Relaxed point defects in BaTe (Fm-3m)

Each is one defect in a periodic cell, named by the atoms that it adds and removes. Nearby atoms may have rearranged, and its site needn't be the most stable one. Unless it was free, the lattice is the bulk crystal's, which may come from another functional.

Ba in place of one Te atom (Ba28Te26, charge -1, atomic moments summing to 0.3 μB), relaxed in r2SCAN+rVV10:
54
Lattice="10.5237 0 -10.5237 0 10.5237 -10.5237 10.5237 10.5237 0" pbc="T T T"
Ba 17.569 17.577 -21.02
Ba 12.959 12.931 -18.64
Ba 17.487 14.021 -17.554
Ba 14.019 17.471 -17.561
Ba 10.513 7.021 -17.506
Ba 7.034 10.511 -17.502
Te 10.638 10.618 -17.51
Te 17.53 17.536 -17.509
Ba 14.028 14.012 -14.067
Ba 10.527 3.539 -14.026
Ba 7.031 7.033 -14.004
Te 10.534 7.047 -13.988
Ba 3.543 10.507 -14.005
Te 7.054 10.54 -13.993
Ba 17.585 10.533 -13.97
Ba 10.573 10.567 -14
Ba 7.014 14.04 -14.014
Te 17.549 14.045 -14.028
Te 14.055 17.528 -14.036
Ba 10.547 17.574 -14.001
Te 14.088 10.493 -13.945
Te 10.504 14.074 -13.947
Te 14.041 14.054 -10.581
Ba 7.025 3.54 -10.519
Ba 3.54 7.029 -10.533
Te 7.046 7.049 -10.502
Ba 10.557 7.045 -10.471
Te 14.059 7.099 -10.542
Te 10.552 10.547 -10.496
Ba 7.037 10.573 -10.465
Ba 14.059 10.555 -10.482
Te 17.572 10.567 -10.476
Te 7.1 14.081 -10.537
Ba 10.55 14.054 -10.481
Te 10.559 17.565 -10.494
Te 10.624 3.529 -10.412
Te 3.521 10.604 -10.417
Ba 13.928 13.934 -7.108
Te 6.831 3.502 -6.995
Te 3.507 6.845 -7.023
Ba 7.028 7.012 -7.003
Te 10.517 7.082 -6.974
Te 14.06 10.442 -6.986
Ba 10.553 10.555 -6.987
Te 10.454 14.052 -6.996
Te 7.077 10.509 -6.943
Ba 10.119 3.696 -6.821
Ba 3.692 10.123 -6.799
Te 3.516 3.489 -3.682
Ba 3.522 7.006 -3.499
Te 7.033 7.029 -3.496
Te 10.56 10.559 -3.467
Ba 3.708 3.72 -0.395
Ba 10.511 10.509 -0.002

Ba in place of one Te atom (Ba28Te26, charge -3, atomic moments summing to 0.3 μB), relaxed in r2SCAN+rVV10:
54
Lattice="10.5237 0 -10.5237 0 10.5237 -10.5237 10.5237 10.5237 0" pbc="T T T"
Ba 10.536 10.535 -21.04
Ba 17.522 17.524 -21.03
Te 10.521 10.518 -17.559
Ba 7.022 10.518 -17.535
Ba 14.034 14.011 -17.543
Te 17.549 17.548 -17.528
Ba 10.546 10.541 -14.054
Ba 10.547 17.524 -14.052
Te 10.529 7.019 -14.034
Ba 3.515 10.519 -14.028
Te 7.022 10.523 -14.027
Te 14.045 10.517 -14.026
Ba 17.532 10.534 -14.042
Ba 7.023 14.033 -14.027
Te 10.505 14.032 -14.014
Te 17.562 14.034 -14.014
Ba 17.532 17.532 -14.042
Te 14.046 17.55 -14.025
Ba 14.034 14.034 -13.899
Ba 7.018 3.509 -10.527
Te 10.507 3.505 -10.543
Te 7.016 7.019 -10.522
Ba 10.536 7.007 -10.515
Te 14.022 7.027 -10.531
Te 3.491 10.516 -10.53
Ba 6.995 10.541 -10.505
Te 10.522 10.523 -10.527
Ba 14.032 10.518 -10.531
Te 17.547 10.525 -10.522
Te 7.039 14.031 -10.545
Ba 10.521 14.035 -10.532
Te 14.025 14.028 -10.493
Ba 14.029 17.544 -10.531
Te 10.523 17.551 -10.527
Ba 3.51 3.506 -7.017
Te 6.983 3.507 -7.01
Ba 10.385 3.51 -7.017
Te 3.511 6.945 -7.018
Ba 7.023 7.021 -7.012
Te 10.52 7.025 -7.029
Ba 14.034 7.229 -7.016
Ba 3.511 10.304 -7.016
Te 7.023 10.518 -7.006
Ba 10.521 10.518 -7.019
Te 14.032 10.591 -7.019
Ba 7.159 14.033 -7.016
Te 10.56 14.028 -7.025
Ba 10.522 17.544 -7.021
Ba 0.002 3.509 -3.507
Te 3.518 3.508 -3.542
Ba 3.516 7.022 -3.503
Te 7.023 7.021 -3.508
Te 10.528 10.525 -3.508
Ba 3.51 3.51 -0.136
